Relaxed surfaces of NaMg4As3 (P4/mmm)

Miller indices refer to the conventional cell with roughly a = 4.3 Å, c = 10.2 Å. A slab's termination, or an adsorbate's site, needn't be the most stable one. Unless it was free, the lattice is the bulk crystal's, which may come from another functional.

A (001) slab (12 As, 16 Mg and 4 Na atoms), relaxed in r2SCAN with the first 18 atoms held:
32
Lattice="4.4032 0 0 0 8.8063 0 0 0 34.9528" pbc="T T F"
As 0 0 12.443
As 0 4.403 12.443
Mg 2.202 0 14.135
Mg 0 2.202 14.135
Mg 2.202 4.403 14.135
Mg 0 6.605 14.135
As 2.202 2.202 15.519
As 2.202 6.605 15.519
Na 0 0 17.476
Na 0 4.403 17.476
As 2.202 2.202 19.434
As 2.202 6.605 19.434
Mg 2.202 0 20.817
Mg 0 2.202 20.817
Mg 2.202 4.403 20.817
Mg 0 6.605 20.817
As 0 0 22.51
As 0 4.403 22.51
Na 0 0 8.236
As 2.202 2.103 9.374
As 2.202 6.703 9.374
Mg 2.202 4.403 10.583
Mg 0 2.215 10.764
Mg 0 6.592 10.764
Mg 2.202 0 10.868
Mg 2.202 4.403 24.085
Mg 0 2.189 24.189
Mg 0 6.618 24.189
Mg 2.202 0 24.37
As 2.202 2.3 25.579
As 2.202 6.506 25.579
Na 0 4.403 26.717

A (001) slab (6 As, 8 Mg and 2 Na atoms), relaxed in r2SCAN with the first 8 atoms held:
16
Lattice="4.4032 0 0 0 4.4032 0 0 0 32.9951" pbc="T T F"
As 0 0 12.443
Mg 2.202 0 14.135
Mg 0 2.202 14.135
As 2.202 2.202 15.519
Na 0 0 17.476
As 2.202 2.202 19.434
Mg 2.202 0 20.817
Mg 0 2.202 20.817
Na 0 0 8.196
As 2.202 2.202 9.286
Mg 2.202 0 10.779
Mg 0 2.202 10.779
As 0 0 22.441
Mg 2.202 0 24.222
Mg 0 2.202 24.222
As 2.202 2.202 25.506
